Relaxed structures from a DFT study of interstitial B at the 1/2⟨111⟩ edge dislocation in Mo (Im-3m)

They can include metastable forms and reference structures, such as a clean host or a free molecule. Learned potentials proposed many of the starting structures, and made any amorphous part.

The defect in the dipole's cell (BMo609), relaxed in PBEsol with the first 426 atoms held:
610
Lattice="39.4671 0 0 0.48 30.9928 -2.5555 0 0 7.6665" pbc="T T T"
Mo 0.737 15.525 -1.279
Mo 19.166 15.548 -1.276
Mo 3.352 15.666 -1.283
Mo 16.553 15.688 -1.271
Mo 5.978 15.79 -1.285
Mo 13.926 15.808 -1.269
Mo 8.623 15.868 -1.281
Mo 11.278 15.875 -1.274
Mo 0.596 20.058 -1.292
Mo 19.305 20.083 -1.265
Mo 3.249 20.169 -1.292
Mo 16.651 20.191 -1.264
Mo 5.921 20.255 -1.288
Mo 8.605 20.305 -1.281
Mo 11.294 20.31 -1.274
Mo 13.979 20.27 -1.267
Mo 3.116 24.606 -1.279
Mo 16.776 24.633 -1.279
Mo 5.853 24.684 -1.278
Mo 8.585 24.732 -1.278
Mo 11.314 24.739 -1.277
Mo 14.043 24.704 -1.277
Mo 39.632 28.833 -1.274
Mo 19.711 28.874 -1.284
Mo 2.982 28.958 -1.275
Mo 16.897 29.002 -1.282
Mo 5.782 29.067 -1.276
Mo 8.563 29.141 -1.276
Mo 14.105 29.103 -1.283
Mo 11.332 29.156 -1.281
Mo 7.921 9.15 -0.061
Mo 0.536 0.027 -0.001
Mo 17.433 0.123 -0.001
Mo 3.369 0.162 -0.002
Mo 6.193 0.287 -0.003
Mo 14.602 0.259 -0.001
Mo 8.998 0.365 -0.001
Mo 11.792 0.355 -0.001
Mo 26 4.092 0.002
Mo 28.751 4.053 -0.001
Mo 31.499 4.063 -0.003
Mo 34.255 4.121 -0.004
Mo 23.237 4.174 0.003
Mo 37.024 4.211 -0.005
Mo 0.342 4.321 -0.009
Mo 20.457 4.281 0.006
Mo 3.151 4.448 -0.015
Mo 17.654 4.41 0.012
Mo 6.005 4.602 -0.018
Mo 14.806 4.567 0.015
Mo 11.882 4.737 0
Mo 8.942 4.756 -0.001
Mo 26.061 8.509 -0.007
Mo 28.769 8.474 -0.003
Mo 31.477 8.481 0.001
Mo 34.185 8.527 0.005
Mo 23.36 8.578 -0.009
Mo 36.887 8.604 0.007
Mo 20.668 8.673 -0.008
Mo 39.581 8.703 0.005
Mo 2.783 8.817 0
Mo 17.996 8.785 -0.003
Mo 15.368 8.926 0.015
Mo 5.402 8.957 -0.021
Mo 10.372 9.237 0.008
Mo 26.12 12.958 -0.013
Mo 34.122 12.977 0.009
Mo 23.472 13.054 -0.015
Mo 36.768 13.08 0.011
Mo 20.845 13.179 -0.012
Mo 39.395 13.207 0.009
Mo 2.541 13.349 0.006
Mo 18.233 13.32 -0.008
Mo 5.145 13.5 0.004
Mo 15.631 13.474 -0.004
Mo 7.76 13.626 0.002
Mo 13.021 13.609 -0.001
Mo 10.391 13.67 0
Mo 39.271 17.75 -0.011
Mo 2.426 17.883 -0.013
Mo 18.353 17.864 0.012
Mo 5.066 17.995 -0.012
Mo 15.719 17.981 0.014
Mo 7.724 18.072 -0.007
Mo 10.396 18.096 0.002
Mo 13.065 18.064 0.01
Mo 2.286 22.367 -0.008
Mo 15.813 22.448 0.007
Mo 18.508 22.36 0.006
Mo 4.986 22.452 -0.007
Mo 7.693 22.509 -0.004
Mo 10.401 22.529 0.001
Mo 13.109 22.507 0.004
Mo 2.124 26.756 0.004
Mo 18.688 26.756 -0.007
Mo 4.898 26.854 0.002
Mo 7.657 26.924 0.001
Mo 10.407 26.95 0
Mo 13.156 26.926 -0.003
Mo 15.914 26.857 -0.004
Mo 21.696 30.924 -0.001
Mo 38.594 30.931 -0.001
Mo 12.836 9.119 0.058
Mo 4.847 6.682 1.25
Mo 7.726 6.818 1.226
Mo 22.242 2.038 1.281
Mo 36.157 2.006 1.274
Mo 38.969 2.127 1.272
Mo 19.421 2.17 1.283
Mo 2.33 2.26 1.269
Mo 16.58 2.319 1.285
Mo 5.179 2.408 1.269
Mo 8.033 2.543 1.271
Mo 13.721 2.477 1.281
Mo 10.875 2.571 1.279
Mo 25.12 6.316 1.276
Mo 27.85 6.268 1.276
Mo 30.578 6.262 1.276
Mo 33.309 6.298 1.277
Mo 22.385 6.396 1.278
Mo 36.044 6.367 1.277
Mo 19.643 6.496 1.283
Mo 38.785 6.46 1.275
Mo 2.066 6.567 1.267
Mo 16.886 6.612 1.296
Mo 14.068 6.742 1.31
Mo 11.056 6.852 1.3
Mo 27.882 10.699 1.27
Mo 30.571 10.69 1.277
Mo 33.258 10.725 1.284
Mo 22.534 10.842 1.262
Mo 25.2 10.752 1.264
Mo 35.934 10.801 1.29
Mo 38.594 10.906 1.29
Mo 1.764 11.03 1.288
Mo 19.887 10.957 1.265
Mo 17.268 11.093 1.27
Mo 4.369 11.178 1.281
Mo 14.681 11.264 1.281
Mo 6.945 11.353 1.271
Mo 12.107 11.42 1.286
Mo 9.524 11.462 1.274
Mo 38.463 15.43 1.279
Mo 20.036 15.499 1.276
Mo 1.608 15.573 1.275
Mo 17.425 15.642 1.284
Mo 4.225 15.71 1.271
Mo 6.857 15.822 1.271
Mo 14.804 15.772 1.287
Mo 9.509 15.879 1.276
Mo 12.163 15.86 1.284
Mo 1.477 20.097 1.264
Mo 4.138 20.201 1.263
Mo 14.872 20.248 1.29
Mo 17.538 20.157 1.291
Mo 6.814 20.276 1.27
Mo 9.502 20.311 1.276
Mo 12.19 20.302 1.284
Mo 1.288 24.542 1.279
Mo 4.029 24.635 1.277
Mo 17.689 24.604 1.276
Mo 6.765 24.704 1.276
Mo 9.495 24.739 1.278
Mo 12.223 24.732 1.278
Mo 14.953 24.684 1.278
Mo 1.106 28.876 1.282
Mo 3.917 28.997 1.28
Mo 17.833 28.961 1.272
Mo 6.712 29.097 1.28
Mo 12.255 29.145 1.275
Mo 15.033 29.074 1.272
Mo 9.486 29.154 1.278
Mo 37.95 4.246 2.55
Mo 1.275 4.361 2.545
Mo 4.096 4.495 2.539
Mo 6.971 4.659 2.537
Mo 26.964 8.493 2.55
Mo 21.564 8.639 2.547
Mo 24.26 8.552 2.547
Mo 6.254 9.014 2.521
Mo 8.748 9.203 2.507
Mo 24.353 13.019 2.54
Mo 21.718 13.135 2.542
Mo 19.102 13.271 2.546
Mo 0.676 17.796 2.544
Mo 3.303 17.923 2.542
Mo 5.95 18.025 2.544
Mo 3.185 22.398 2.547
Mo 5.887 22.475 2.549
Mo 1.48 0.072 2.554
Mo 18.378 0.075 2.554
Mo 4.312 0.206 2.554
Mo 15.544 0.216 2.554
Mo 7.13 0.321 2.553
Mo 12.727 0.331 2.556
Mo 9.93 0.373 2.554
Mo 24.16 4.143 2.558
Mo 26.917 4.074 2.557
Mo 29.666 4.051 2.554
Mo 32.417 4.078 2.552
Mo 35.176 4.148 2.552
Mo 21.386 4.243 2.561
Mo 18.592 4.365 2.566
Mo 15.761 4.51 2.57
Mo 12.871 4.684 2.567
Mo 9.923 4.78 2.555
Mo 29.671 8.472 2.554
Mo 32.38 8.492 2.558
Mo 35.087 8.55 2.561
Mo 37.787 8.635 2.562
Mo 1.008 8.739 2.56
Mo 18.882 8.746 2.551
Mo 3.665 8.86 2.552
Mo 16.235 8.876 2.562
Mo 13.665 9.045 2.599
Mo 11.18 9.222 2.593
Mo 35.006 13.008 2.566
Mo 37.646 13.12 2.566
Mo 0.801 13.253 2.564
Mo 3.409 13.399 2.561
Mo 16.498 13.422 2.551
Mo 6.015 13.547 2.559
Mo 13.892 13.569 2.553
Mo 8.635 13.652 2.557
Mo 11.269 13.661 2.556
Mo 19.227 17.82 2.566
Mo 16.6 17.945 2.569
Mo 13.952 18.041 2.567
Mo 8.614 18.086 2.55
Mo 11.287 18.092 2.56
Mo 16.712 22.421 2.562
Mo 8.596 22.52 2.553
Mo 11.304 22.526 2.557
Mo 14.012 22.491 2.56
Mo 3.05 26.791 2.558
Mo 16.837 26.826 2.55
Mo 5.819 26.882 2.557
Mo 8.574 26.938 2.556
Mo 11.323 26.948 2.554
Mo 14.074 26.907 2.552
Mo 39.539 30.976 2.555
Mo 34.292 1.935 3.829
Mo 23.177 1.997 3.836
Mo 37.092 2.045 3.829
Mo 20.364 2.124 3.837
Mo 0.443 2.17 3.827
Mo 3.277 2.308 3.824
Mo 17.53 2.267 3.84
Mo 14.674 2.425 3.839
Mo 6.132 2.458 3.825
Mo 8.98 2.568 3.826
Mo 11.822 2.555 3.837
Mo 26.031 6.296 3.831
Mo 28.759 6.262 3.831
Mo 31.488 6.269 3.831
Mo 34.22 6.318 3.832
Mo 23.297 6.366 3.832
Mo 36.957 6.397 3.832
Mo 0.233 6.494 3.828
Mo 20.558 6.461 3.835
Mo 2.987 6.605 3.816
Mo 17.809 6.572 3.845
Mo 5.788 6.724 3.801
Mo 8.73 6.847 3.791
Mo 26.093 10.73 3.821
Mo 28.778 10.691 3.827
Mo 31.467 10.697 3.834
Mo 34.152 10.747 3.842
Mo 23.421 10.809 3.817
Mo 36.823 10.834 3.845
Mo 20.767 10.916 3.819
Mo 39.476 10.945 3.845
Mo 18.138 11.045 3.824
Mo 2.636 11.076 3.842
Mo 5.231 11.236 3.833
Mo 15.54 11.203 3.832
Mo 7.805 11.399 3.826
Mo 12.967 11.376 3.841
Mo 10.387 11.468 3.835
Mo 20.905 15.451 3.829
Mo 39.334 15.478 3.833
Mo 2.48 15.62 3.828
Mo 18.296 15.595 3.837
Mo 15.679 15.732 3.841
Mo 5.101 15.752 3.825
Mo 7.739 15.848 3.828
Mo 13.045 15.837 3.841
Mo 10.394 15.881 3.835
Mo 2.362 20.134 3.819
Mo 18.423 20.121 3.846
Mo 5.028 20.23 3.821
Mo 15.762 20.221 3.846
Mo 7.709 20.293 3.827
Mo 10.398 20.313 3.834
Mo 13.085 20.288 3.841
Mo 2.202 24.575 3.833
Mo 18.602 24.572 3.83
Mo 4.942 24.661 3.832
Mo 7.675 24.72 3.832
Mo 10.405 24.741 3.833
Mo 13.133 24.72 3.833
Mo 15.864 24.66 3.832
Mo 2.045 28.918 3.836
Mo 18.771 28.919 3.827
Mo 4.851 29.034 3.835
Mo 15.964 29.04 3.828
Mo 7.638 29.122 3.835
Mo 13.179 29.128 3.829
Mo 10.409 29.159 3.832
Mo 15.018 6.695 3.86
Mo 12.106 6.833 3.881
Mo 19.324 0.027 5.11
Mo 2.425 0.117 5.11
Mo 5.254 0.248 5.109
Mo 16.488 0.17 5.109
Mo 8.065 0.348 5.109
Mo 13.663 0.298 5.111
Mo 10.86 0.369 5.109
Mo 25.081 4.116 5.113
Mo 27.834 4.061 5.111
Mo 30.582 4.054 5.108
Mo 33.335 4.097 5.107
Mo 22.313 4.207 5.115
Mo 36.099 4.179 5.106
Mo 19.526 4.322 5.119
Mo 38.878 4.283 5.103
Mo 2.211 4.403 5.099
Mo 5.047 4.546 5.093
Mo 16.71 4.458 5.126
Mo 13.843 4.626 5.127
Mo 7.948 4.712 5.099
Mo 10.895 4.772 5.108
Mo 25.16 8.528 5.103
Mo 27.866 8.482 5.106
Mo 30.574 8.474 5.11
Mo 33.283 8.508 5.114
Mo 22.462 8.607 5.102
Mo 35.988 8.576 5.117
Mo 19.774 8.708 5.104
Mo 38.685 8.668 5.117
Mo 1.898 8.776 5.114
Mo 17.114 8.829 5.112
Mo 4.54 8.907 5.101
Mo 14.512 8.981 5.139
Mo 7.095 9.082 5.061
Mo 9.574 9.234 5.087
Mo 25.235 12.986 5.096
Mo 33.236 12.951 5.118
Mo 35.888 13.042 5.121
Mo 22.594 13.093 5.096
Mo 19.972 13.224 5.099
Mo 38.521 13.163 5.121
Mo 1.672 13.3 5.119
Mo 4.277 13.45 5.115
Mo 17.365 13.37 5.104
Mo 14.762 13.523 5.107
Mo 6.886 13.59 5.114
Mo 12.146 13.64 5.111
Mo 9.513 13.667 5.112
Mo 1.55 17.84 5.099
Mo 20.099 17.774 5.12
Mo 17.478 17.906 5.124
Mo 4.184 17.96 5.098
Mo 14.837 18.013 5.123
Mo 6.836 18.051 5.101
Mo 9.504 18.094 5.109
Mo 12.177 18.081 5.118
Mo 1.388 22.334 5.103
Mo 4.085 22.426 5.103
Mo 17.611 22.392 5.118
Mo 6.79 22.494 5.105
Mo 9.499 22.527 5.11
Mo 12.207 22.519 5.113
Mo 14.913 22.471 5.117
Mo 1.196 26.72 5.116
Mo 3.974 26.824 5.113
Mo 17.761 26.792 5.105
Mo 6.739 26.905 5.112
Mo 9.491 26.947 5.111
Mo 12.239 26.94 5.108
Mo 14.993 26.884 5.107
Mo 37.65 30.886 5.111
Mo 20.75 30.972 5.11
Mo 12.011 9.179 5.168
Mo 6.746 6.771 6.35
Mo 24.11 1.959 6.391
Mo 35.223 1.969 6.385
Mo 21.304 2.08 6.392
Mo 38.03 2.085 6.383
Mo 1.385 2.214 6.382
Mo 18.477 2.218 6.394
Mo 4.227 2.357 6.38
Mo 15.628 2.372 6.396
Mo 7.084 2.505 6.384
Mo 12.77 2.521 6.391
Mo 9.927 2.575 6.386
Mo 24.209 6.34 6.387
Mo 26.94 6.28 6.386
Mo 29.668 6.26 6.387
Mo 32.398 6.281 6.387
Mo 35.132 6.341 6.387
Mo 21.472 6.427 6.389
Mo 37.871 6.428 6.387
Mo 1.149 6.53 6.381
Mo 18.727 6.533 6.397
Mo 3.913 6.644 6.367
Mo 15.956 6.653 6.412
Mo 13.098 6.794 6.433
Mo 9.837 6.851 6.375
Mo 26.987 10.712 6.378
Mo 29.674 10.688 6.385
Mo 32.363 10.709 6.392
Mo 24.31 10.779 6.374
Mo 35.044 10.772 6.399
Mo 21.649 10.878 6.373
Mo 37.71 10.868 6.401
Mo 0.888 10.987 6.401
Mo 19.011 11 6.377
Mo 3.505 11.125 6.396
Mo 16.403 11.146 6.383
Mo 6.089 11.297 6.385
Mo 13.826 11.325 6.396
Mo 8.665 11.438 6.381
Mo 11.248 11.452 6.396
Mo 21.775 15.403 6.383
Mo 37.592 15.383 6.391
Mo 29.681 19.52 -1.281
Mo 27.088 19.608 -1.294
Mo 32.276 19.597 -1.267
Mo 24.52 19.79 -1.28
Mo 34.846 19.767 -1.279
Mo 21.926 19.948 -1.268
Mo 37.44 19.923 -1.29
B 29.678 23.36 -1.282
Mo 27.653 24.135 -1.308
Mo 31.705 24.123 -1.251
Mo 24.982 24.299 -1.31
Mo 22.248 24.429 -1.288
Mo 37.108 24.4 -1.269
Mo 0.377 24.508 -1.276
Mo 19.513 24.539 -1.282
Mo 28.247 28.447 -1.281
Mo 31.105 28.438 -1.275
Mo 25.399 28.574 -1.282
Mo 33.951 28.55 -1.275
Mo 22.539 28.735 -1.285
Mo 36.807 28.701 -1.271
Mo 34.373 24.277 -1.246
Mo 28.786 12.907 -0.007
Mo 31.459 12.916 0.003
Mo 28.799 17.332 0
Mo 26.175 17.423 -0.002
Mo 31.437 17.353 -0.001
Mo 34.058 17.455 -0.004
Mo 23.569 17.569 0.002
Mo 36.663 17.602 -0.007
Mo 20.967 17.724 0.008
Mo 28.808 21.691 -0.014
Mo 31.275 21.848 0.023
Mo 26.345 21.925 -0.031
Mo 33.817 21.995 0.024
Mo 23.806 22.113 -0.006
Mo 36.418 22.138 -0.001
Mo 21.176 22.251 0.007
Mo 39.073 22.261 -0.007
Mo 30.196 26.25 -0.016
Mo 27.209 26.309 0.027
Mo 33.153 26.375 0.033
Mo 24.298 26.495 -0.017
Mo 36.002 26.522 0.015
Mo 21.474 26.637 -0.01
Mo 38.809 26.646 0.009
Mo 30.144 30.623 0
Mo 27.35 30.666 -0.001
Mo 32.945 30.683 0.002
Mo 24.53 30.784 -0.001
Mo 35.765 30.8 -0.001
Mo 29.4 24.132 1.107
Mo 30.587 1.846 1.276
Mo 25.042 1.926 1.28
Mo 27.82 1.853 1.279
Mo 33.362 1.906 1.275
Mo 27.91 15.139 1.27
Mo 30.565 15.119 1.276
Mo 25.267 15.223 1.268
Mo 33.214 15.181 1.283
Mo 35.847 15.291 1.283
Mo 22.647 15.355 1.27
Mo 30.538 19.542 1.278
Mo 27.948 19.558 1.286
Mo 25.373 19.719 1.28
Mo 33.118 19.674 1.27
Mo 35.706 19.823 1.268
Mo 22.793 19.898 1.287
Mo 20.179 20.038 1.29
Mo 38.311 19.97 1.264
Mo 25.973 24.249 1.254
Mo 35.263 24.322 1.298
Mo 23.171 24.386 1.265
Mo 38.018 24.437 1.285
Mo 20.42 24.503 1.274
Mo 29.208 28.418 1.275
Mo 26.351 28.525 1.275
Mo 32.048 28.459 1.285
Mo 34.911 28.608 1.287
Mo 23.489 28.685 1.269
Mo 37.752 28.749 1.284
Mo 20.649 28.831 1.271
Mo 32.406 24.198 1.356
Mo 27.007 12.934 2.544
Mo 32.313 17.375 2.549
Mo 34.924 17.506 2.547
Mo 37.531 17.651 2.546
Mo 27.216 21.875 2.511
Mo 37.298 22.182 2.55
Mo 0.496 22.298 2.546
Mo 28.195 26.245 2.541
Mo 25.251 26.442 2.534
Mo 22.412 26.594 2.54
Mo 19.613 26.719 2.548
Mo 29.677 12.905 2.552
Mo 32.349 12.928 2.561
Mo 29.68 17.329 2.553
Mo 27.048 17.385 2.557
Mo 24.441 17.524 2.56
Mo 21.836 17.674 2.562
Mo 29.687 21.805 2.552
Mo 32.156 21.855 2.598
Mo 34.68 22.047 2.558
Mo 24.686 22.071 2.551
Mo 22.065 22.21 2.559
Mo 19.4 22.325 2.563
Mo 31.147 26.233 2.568
Mo 34.097 26.417 2.575
Mo 36.938 26.562 2.57
Mo 39.737 26.684 2.561
Mo 28.283 30.64 2.555
Mo 31.077 30.633 2.555
Mo 25.472 30.741 2.554
Mo 33.883 30.719 2.556
Mo 36.71 30.845 2.556
Mo 22.64 30.879 2.554
Mo 28.741 1.844 3.834
Mo 25.97 1.896 3.836
Mo 31.509 1.86 3.83
Mo 28.793 15.122 3.829
Mo 31.449 15.134 3.835
Mo 26.146 15.19 3.822
Mo 34.095 15.211 3.838
Mo 23.517 15.307 3.824
Mo 36.719 15.338 3.837
Mo 28.826 19.548 3.828
Mo 31.416 19.549 3.821
Mo 26.246 19.691 3.836
Mo 33.993 19.698 3.828
Mo 23.66 19.846 3.839
Mo 36.573 19.873 3.821
Mo 21.056 19.995 3.843
Mo 39.188 20.013 3.819
Mo 26.937 24.213 3.757
Mo 24.09 24.347 3.812
Mo 36.183 24.359 3.845
Mo 21.337 24.467 3.824
Mo 38.936 24.472 3.835
Mo 30.145 28.415 3.835
Mo 27.303 28.474 3.825
Mo 32.999 28.505 3.834
Mo 24.438 28.636 3.823
Mo 35.859 28.655 3.84
Mo 21.594 28.786 3.825
Mo 38.696 28.792 3.838
Mo 33.378 24.228 3.857
Mo 29.913 24.127 3.997
Mo 27.896 12.919 5.102
Mo 30.568 12.905 5.111
Mo 30.562 17.329 5.106
Mo 27.924 17.359 5.107
Mo 33.187 17.41 5.109
Mo 25.305 17.47 5.11
Mo 35.797 17.549 5.105
Mo 22.704 17.624 5.115
Mo 38.401 17.701 5.101
Mo 30.559 21.692 5.117
Mo 28.089 21.856 5.084
Mo 33.022 21.904 5.141
Mo 25.547 22.015 5.085
Mo 35.558 22.088 5.115
Mo 22.944 22.164 5.109
Mo 38.186 22.223 5.101
Mo 20.29 22.288 5.116
Mo 29.149 26.255 5.125
Mo 32.138 26.293 5.081
Mo 26.194 26.396 5.079
Mo 35.051 26.468 5.126
Mo 23.348 26.551 5.095
Mo 37.875 26.603 5.118
Mo 20.541 26.68 5.1
Mo 29.215 30.626 5.109
Mo 26.413 30.7 5.109
Mo 32.008 30.654 5.111
Mo 23.587 30.83 5.111
Mo 34.823 30.759 5.111
Mo 29.665 1.842 6.387
Mo 26.898 1.871 6.391
Mo 32.435 1.881 6.385
Mo 29.679 15.119 6.385
Mo 27.026 15.159 6.379
Mo 32.333 15.152 6.392
Mo 24.392 15.264 6.378
Mo 34.971 15.251 6.395
